Relaxed structures: Pm-3m SrTiO3(100) on P-43m Cu3NbSe4(100)

4 cells of SrTiO3(100) on 2 of Cu3NbSe4(100), with [001] along [011]; the film is strained by +1.9% and +1.9% in the plane and −0.9% along its normal. The learned potential PET-MAD placed the film on the substrate, for up to three pairs of terminations. DFT then relaxed up to 6 Å on each side of the interface, with the rest of the substrate held and the rest of the film rigid, and the same atoms of each slab alone.

The interface (24 Cu, 8 Nb, 60 O, 32 Se, 20 Sr and 20 Ti atoms), relaxed in r2SCAN+rVV10:
164
Lattice="5.6223 5.6223 0 -5.6223 5.6223 0 0 0 56" pbc="T T F"
Cu 2.804 2.813 7.475
Se 1.373 1.376 8.611
Se -1.383 4.239 8.59
Se 1.382 7.003 8.587
Se -1.377 9.865 8.609
Nb 2.81 8.432 9.921
Cu -0.012 2.856 10.012
Cu -2.77 5.608 10.01
Cu 2.76 5.633 10.012
Cu 0.01 8.381 10.011
Nb 2.809 2.81 10.06
Se 1.393 4.223 11.447
Se -1.401 7.014 11.445
Se 4.21 7.029 11.381
Se 1.406 9.831 11.382
Cu -2.811 2.811 12.804
Cu 2.811 2.811 12.804
Se 1.397 1.397 14.201
Se -1.397 4.226 14.201
Se 4.226 4.226 14.201
Se 1.397 7.019 14.201
Nb -2.811 2.811 15.615
Cu 0 2.811 15.615
Nb 2.811 2.811 15.615
Cu -2.811 5.622 15.615
Cu 2.811 5.622 15.615
Cu 0 8.433 15.615
Se -1.397 1.397 17.029
Se -4.226 4.226 17.029
Se 1.397 4.226 17.029
Se -1.397 7.019 17.029
Cu -2.811 2.811 18.426
Cu 2.811 2.811 18.426
Se 1.397 1.397 19.823
Se -1.397 4.226 19.823
Se 4.226 4.226 19.823
Se 1.397 7.019 19.823
Nb -2.811 2.811 21.237
Cu 0 2.811 21.237
Nb 2.811 2.811 21.237
Cu -2.811 5.622 21.237
Cu 2.811 5.622 21.237
Cu 0 8.433 21.237
Se -1.397 1.397 22.652
Se -4.226 4.226 22.652
Se 1.397 4.226 22.652
Se -1.397 7.019 22.652
Cu -2.787 2.835 24.012
Cu 2.798 2.798 24.07
Se -1.375 4.244 25.4
Se 4.205 4.204 25.445
Se 1.407 7.027 25.36
Se 1.4 1.4 25.483
Nb -2.805 2.817 26.784
Cu -0.002 2.846 26.839
Cu -2.773 5.62 26.836
Cu 2.747 5.609 26.788
Cu -0.013 8.367 26.787
Nb -2.809 8.434 26.927
Se 1.363 4.26 28.236
Se -1.361 6.984 28.237
Se 4.188 6.986 28.216
Se 1.363 9.814 28.209
Cu 2.433 8.063 29.414
O 2.022 7.663 31.145
O -0.649 10.531 31.244
O 2.075 2.089 31.263
O -0.672 4.896 31.251
Sr -0.563 2.214 31.431
Sr 2.148 4.99 31.403
Sr -3.474 5.085 31.431
Sr -0.664 7.84 31.4
Ti 2.164 2.209 33.118
O -2.112 3.522 33.104
O 3.532 3.547 33.149
Ti -0.646 5.022 33.094
Ti 4.958 5.023 33.093
O 3.547 6.37 33.115
O 0.723 0.728 33.193
O 0.744 3.551 33.188
O -2.064 6.367 33.159
O 0.732 6.354 33.154
Ti 2.15 7.831 33.176
O 0.752 9.153 33.153
Sr -0.645 2.166 35.14
O -0.702 4.923 35.099
O 4.929 4.929 35.1
Sr -3.48 5.001 35.141
Sr 2.144 4.952 35.138
O -3.48 7.749 35.107
O 2.147 7.748 35.068
Sr -0.694 7.79 35.137
O 0.729 0.734 37.015
Ti 2.134 2.139 37.015
O -2.082 3.545 37.015
O 0.729 3.545 37.015
O 3.54 3.545 37.015
Ti -0.677 4.95 37.015
Ti 4.946 4.95 37.015
O -2.082 6.356 37.015
O 0.729 6.356 37.015
O 3.54 6.356 37.015
Ti 2.134 7.762 37.015
O 0.729 9.167 37.015
Sr -0.677 2.139 38.95
O 2.134 2.139 38.95
Sr -3.488 4.95 38.95
O -0.677 4.95 38.95
Sr 2.134 4.95 38.95
O 4.946 4.95 38.95
Sr -0.677 7.762 38.95
O 2.134 7.762 38.95
O 0.729 0.734 40.884
Ti 2.134 2.139 40.884
O -2.082 3.545 40.884
O 0.729 3.545 40.884
O 3.54 3.545 40.884
Ti -0.677 4.95 40.884
Ti 4.946 4.95 40.884
O -2.082 6.356 40.884
O 0.729 6.356 40.884
O 3.54 6.356 40.884
Ti 2.134 7.762 40.884
O 0.729 9.167 40.884
Sr -0.677 2.139 42.819
O 2.134 2.139 42.819
Sr -3.488 4.95 42.819
O -0.677 4.95 42.819
Sr 2.134 4.95 42.819
O 4.946 4.95 42.819
Sr -0.677 7.762 42.819
O 2.134 7.762 42.819
Ti 2.019 2.139 44.724
O 0.775 3.533 44.739
O -2.033 3.552 44.741
Ti -0.792 4.95 44.724
Ti 4.83 4.95 44.724
O -2.036 6.344 44.739
O 3.586 6.344 44.739
O -4.844 6.364 44.741
O 0.778 6.364 44.741
Ti 2.019 7.761 44.724
O -2.033 9.175 44.741
O 0.775 9.155 44.739
O -0.624 4.948 46.673
O -3.435 7.759 46.673
O 2.188 7.759 46.673
O -0.624 10.57 46.673
Sr -0.754 2.146 46.787
Sr -3.565 4.957 46.787
Sr 2.058 4.957 46.787
Sr -0.754 7.768 46.787
Ti 2.012 2.143 48.496
Ti -0.799 4.954 48.496
Ti 4.823 4.954 48.496
Ti 2.012 7.765 48.496
O 0.806 3.52 48.576
O -2.007 3.567 48.581
O -2.005 6.331 48.576
O 3.617 6.331 48.576
O -4.818 6.378 48.581
O 0.804 6.378 48.581
O 0.806 9.143 48.576
O -2.007 9.189 48.581

The strained slab of Pm-3m SrTiO3(100) alone (60 O, 20 Sr and 20 Ti atoms), relaxed in r2SCAN+rVV10:
100
Lattice="5.6223 5.6223 0 -5.6223 5.6223 0 0 0 30.72" pbc="T T F"
O -0.677 4.91 6.68
O -3.5 7.722 6.68
O 2.122 7.723 6.68
O -0.677 10.534 6.68
Sr -0.674 2.183 6.92
Sr -3.491 4.994 6.921
Sr 2.13 4.996 6.921
Sr -0.673 7.809 6.921
O 0.718 0.726 8.611
Ti 2.132 2.18 8.559
O -2.095 3.537 8.606
O 0.734 3.538 8.611
O 3.528 3.538 8.605
Ti -0.677 4.993 8.559
Ti 4.944 4.991 8.56
O 0.717 6.348 8.61
O -2.076 6.35 8.605
O 3.546 6.352 8.605
Ti 2.136 7.804 8.56
O 0.733 9.161 8.611
O -0.683 4.928 10.548
O -3.49 7.741 10.548
O 2.13 7.74 10.547
O -0.683 10.552 10.548
Sr -0.682 2.15 10.605
Sr -3.493 4.962 10.604
Sr 2.129 4.958 10.605
Sr -0.681 7.771 10.605
O 0.724 0.724 12.468
Ti 2.129 2.13 12.468
O -2.088 3.535 12.468
O 0.724 3.535 12.468
O 3.535 3.535 12.468
Ti -0.682 4.941 12.468
Ti 4.94 4.941 12.468
O -2.088 6.347 12.468
O 0.724 6.347 12.468
O 3.535 6.347 12.468
Ti 2.129 7.752 12.468
O 0.724 9.158 12.468
Sr -0.682 2.13 14.402
O 2.129 2.13 14.402
Sr -3.493 4.941 14.402
O -0.682 4.941 14.402
Sr 2.129 4.941 14.402
O 4.94 4.941 14.402
Sr -0.682 7.752 14.402
O 2.129 7.752 14.402
O 0.724 0.724 16.337
Ti 2.129 2.13 16.337
O -2.088 3.535 16.337
O 0.724 3.535 16.337
O 3.535 3.535 16.337
Ti -0.682 4.941 16.337
Ti 4.94 4.941 16.337
O -2.088 6.347 16.337
O 0.724 6.347 16.337
O 3.535 6.347 16.337
Ti 2.129 7.752 16.337
O 0.724 9.158 16.337
Sr -0.682 2.13 18.271
O 2.129 2.13 18.271
Sr -3.493 4.941 18.271
O -0.682 4.941 18.271
Sr 2.129 4.941 18.271
O 4.94 4.941 18.271
Sr -0.682 7.752 18.271
O 2.129 7.752 18.271
Ti 2.014 2.13 20.177
O -2.039 3.543 20.193
O 0.77 3.523 20.192
Ti -0.797 4.941 20.177
Ti 4.825 4.941 20.177
O -2.041 6.335 20.192
O 3.581 6.335 20.192
O -4.85 6.354 20.193
O 0.773 6.354 20.193
Ti 2.014 7.752 20.177
O 0.77 9.146 20.192
O -2.039 9.165 20.193
O -0.629 4.938 22.125
O -3.44 7.749 22.125
O 2.182 7.749 22.125
O -0.629 10.56 22.125
Sr -0.759 2.136 22.24
Sr -3.57 4.947 22.24
Sr 2.052 4.947 22.24
Sr -0.759 7.758 22.24
Ti 2.006 2.134 23.949
Ti -0.805 4.945 23.949
Ti 4.817 4.945 23.949
Ti 2.006 7.756 23.949
O 0.8 3.511 24.029
O -2.012 3.557 24.033
O -2.011 6.322 24.029
O 3.612 6.322 24.029
O -4.823 6.368 24.033
O 0.799 6.368 24.033
O 0.8 9.133 24.029
O -2.012 9.179 24.033

The interface (24 Cu, 8 Nb, 60 O, 32 Se, 20 Sr and 20 Ti atoms), relaxed in r2SCAN+rVV10:
164
Lattice="5.6223 5.6223 0 -5.6223 5.6223 0 0 0 56" pbc="T T F"
Cu 2.804 2.813 7.503
Se 1.373 1.376 8.639
Se -1.383 4.239 8.618
Se 1.382 7.003 8.615
Se -1.377 9.865 8.637
Nb 2.81 8.432 9.949
Cu -0.012 2.856 10.04
Cu -2.77 5.608 10.038
Cu 2.76 5.633 10.04
Cu 0.01 8.381 10.039
Nb 2.809 2.81 10.088
Se 4.21 7.029 11.409
Se 1.406 9.831 11.409
Se 1.393 4.223 11.475
Se -1.401 7.014 11.473
Cu -2.811 2.811 12.832
Cu 2.811 2.811 12.832
Se 1.397 1.397 14.229
Se -1.397 4.226 14.229
Se 4.226 4.226 14.229
Se 1.397 7.019 14.229
Nb -2.811 2.811 15.643
Cu 0 2.811 15.643
Nb 2.811 2.811 15.643
Cu -2.811 5.622 15.643
Cu 2.811 5.622 15.643
Cu 0 8.433 15.643
Se -1.397 1.397 17.057
Se -4.226 4.226 17.057
Se 1.397 4.226 17.057
Se -1.397 7.019 17.057
Cu -2.811 2.811 18.454
Cu 2.811 2.811 18.454
Se 1.397 1.397 19.851
Se -1.397 4.226 19.851
Se 4.226 4.226 19.851
Se 1.397 7.019 19.851
Nb -2.811 2.811 21.265
Cu 0 2.811 21.265
Nb 2.811 2.811 21.265
Cu -2.811 5.622 21.265
Cu 2.811 5.622 21.265
Cu 0 8.433 21.265
Se -1.397 1.397 22.68
Se -4.226 4.226 22.68
Se 1.397 4.226 22.68
Se -1.397 7.019 22.68
Cu -2.811 2.811 24.031
Cu 2.813 2.816 24.107
Se -1.382 4.243 25.396
Se 1.386 7.012 25.406
Se 1.413 1.42 25.507
Se 4.209 4.218 25.511
Nb -2.811 2.823 26.782
Cu 0.008 2.884 26.858
Cu -2.742 5.638 26.852
Cu 2.753 5.626 26.867
Cu -0.004 8.383 26.861
Nb 2.813 2.815 26.978
Se -1.392 1.41 28.219
Se -4.232 4.252 28.205
Se 1.363 4.268 28.287
Se -1.351 6.983 28.283
Cu -2.806 2.849 29.417
O -0.059 2.796 31.192
Ti 1.144 4.161 31.203
O -2.867 5.603 31.179
O -0.035 5.553 31.178
O 2.791 5.609 31.205
O 5.559 5.601 31.201
Ti -1.673 6.977 31.202
O -2.861 8.355 31.227
O -0.045 8.451 31.202
Ti 4.1 6.844 31.274
O 2.746 8.399 31.258
Ti 1.165 9.788 31.269
Sr 1.257 1.381 33.015
Sr 4.012 4.111 33.022
Sr -1.571 4.173 32.98
Sr 1.228 6.957 32.962
O 1.345 4.181 33.073
O -1.447 6.966 33.069
O 4.183 6.98 33.093
O 1.341 9.834 33.088
O 2.734 2.74 34.998
O -0.078 2.79 35.016
Ti 1.2 4.17 35.014
O -2.865 5.575 35.018
O -0.056 5.581 35.021
O 2.756 5.575 35.015
O 5.567 5.58 35.035
Ti -1.601 6.966 35.013
Ti 4.008 6.979 35.033
O -0.08 8.414 35.008
O 2.732 8.366 35.006
Ti 1.196 9.795 35.032
Sr 1.304 1.36 36.937
Sr -1.507 4.171 36.937
O 1.304 4.171 36.937
Sr 4.115 4.171 36.937
O -1.507 6.982 36.937
Sr 1.304 6.982 36.937
O 4.115 6.982 36.937
O 1.304 9.793 36.937
O -0.101 2.765 38.872
O 2.71 2.765 38.872
Ti 1.304 4.171 38.872
O -2.912 5.577 38.872
O -0.101 5.577 38.872
O 2.71 5.577 38.872
O 5.521 5.577 38.872
Ti -1.507 6.982 38.872
Ti 4.115 6.982 38.872
O -0.101 8.388 38.872
O 2.71 8.388 38.872
Ti 1.304 9.793 38.872
Sr 1.304 1.36 40.806
Sr -1.507 4.171 40.806
O 1.304 4.171 40.806
Sr 4.115 4.171 40.806
O -1.507 6.982 40.806
Sr 1.304 6.982 40.806
O 4.115 6.982 40.806
O 1.304 9.793 40.806
O -0.101 2.765 42.74
O 2.71 2.765 42.74
Ti 1.304 4.171 42.74
O -2.912 5.577 42.74
O -0.101 5.577 42.74
O 2.71 5.577 42.74
O 5.521 5.577 42.74
Ti -1.507 6.982 42.74
Ti 4.115 6.982 42.74
O -0.101 8.388 42.74
O 2.71 8.388 42.74
Ti 1.304 9.793 42.74
Sr 1.314 1.366 44.603
Sr -1.497 4.177 44.603
Sr 4.125 4.177 44.603
Sr 1.314 6.988 44.603
O 1.3 4.166 44.654
O -1.512 6.977 44.654
O 4.111 6.977 44.654
O 1.3 9.788 44.654
O -0.102 2.762 46.603
O 2.713 2.768 46.603
O -2.913 5.573 46.603
O -0.098 5.58 46.603
O 2.709 5.573 46.603
O 5.524 5.58 46.603
O -0.102 8.384 46.603
O 2.713 8.391 46.603
Ti 1.327 4.187 46.653
Ti -1.484 6.998 46.653
Ti 4.138 6.998 46.653
Ti 1.327 9.809 46.653
Sr 1.327 1.375 48.285
Sr -1.484 4.186 48.285
Sr 4.138 4.186 48.285
Sr 1.327 6.997 48.285
O 1.293 4.161 48.526
O -1.518 6.972 48.526
O 4.104 6.972 48.526
O 1.293 9.783 48.526

The strained slab of Pm-3m SrTiO3(100) alone (60 O, 20 Sr and 20 Ti atoms), relaxed in r2SCAN+rVV10:
100
Lattice="5.6223 5.6223 0 -5.6223 5.6223 0 0 0 30.72" pbc="T T F"
O -0.019 2.796 6.695
O -2.831 5.609 6.693
O -0.02 5.56 6.693
O 2.791 5.609 6.692
O -2.83 8.371 6.696
O -0.018 8.419 6.695
O 2.792 8.371 6.695
O -0.02 11.182 6.692
Ti 1.185 4.179 6.765
Ti -1.626 6.989 6.766
Ti 3.996 6.989 6.765
Ti 1.185 9.802 6.765
Sr 1.238 1.369 8.473
Sr -1.574 4.178 8.473
Sr 4.049 4.178 8.473
Sr 1.238 6.991 8.473
O 1.363 4.181 8.589
O -1.448 6.987 8.589
O 4.174 6.987 8.589
O 1.363 9.803 8.589
O 2.736 2.746 10.525
O -0.075 2.8 10.525
Ti 1.2 4.181 10.537
O -2.854 5.579 10.528
O -0.043 5.589 10.528
O 2.768 5.579 10.528
O 5.579 5.589 10.528
Ti -1.611 6.989 10.537
Ti 4.011 6.988 10.537
O -0.075 8.423 10.526
O 2.736 8.368 10.525
Ti 1.2 9.803 10.537
Sr 1.309 1.368 12.448
Sr -1.502 4.179 12.448
O 1.309 4.179 12.448
Sr 4.121 4.179 12.448
O -1.502 6.99 12.448
Sr 1.309 6.99 12.448
O 4.12 6.99 12.448
O 1.309 9.801 12.448
O -0.096 2.773 14.383
O 2.715 2.773 14.383
Ti 1.309 4.179 14.383
O -2.907 5.584 14.383
O -0.096 5.585 14.383
O 2.715 5.585 14.383
O 5.526 5.584 14.383
Ti -1.502 6.99 14.383
Ti 4.12 6.99 14.383
O -0.096 8.396 14.383
O 2.715 8.396 14.383
Ti 1.309 9.801 14.383
Sr 1.309 1.368 16.317
Sr -1.502 4.179 16.317
O 1.309 4.179 16.317
Sr 4.121 4.179 16.317
O -1.502 6.99 16.317
Sr 1.309 6.99 16.317
O 4.12 6.99 16.317
O 1.309 9.801 16.317
O -0.096 2.773 18.251
O 2.715 2.773 18.251
Ti 1.309 4.179 18.251
O -2.907 5.584 18.251
O -0.096 5.585 18.251
O 2.715 5.585 18.251
O 5.526 5.584 18.251
Ti -1.502 6.99 18.251
Ti 4.12 6.99 18.251
O -0.096 8.396 18.251
O 2.715 8.396 18.251
Ti 1.309 9.801 18.251
Sr 1.319 1.374 20.114
Sr -1.492 4.185 20.114
Sr 4.13 4.185 20.114
Sr 1.319 6.996 20.114
O 1.305 4.174 20.165
O -1.506 6.985 20.165
O 4.116 6.985 20.165
O 1.305 9.796 20.165
O -0.097 2.77 22.114
O 2.718 2.776 22.114
O -2.908 5.581 22.114
O -0.093 5.588 22.114
O 2.714 5.581 22.114
O 5.529 5.587 22.114
O -0.097 8.392 22.114
O 2.718 8.399 22.114
Ti 1.332 4.195 22.164
Ti -1.479 7.006 22.164
Ti 4.143 7.006 22.164
Ti 1.332 9.817 22.164
Sr 1.332 1.383 23.796
Sr -1.479 4.194 23.796
Sr 4.143 4.194 23.796
Sr 1.332 7.005 23.796
O 1.298 4.169 24.037
O -1.513 6.98 24.037
O 4.11 6.98 24.037
O 1.298 9.791 24.037
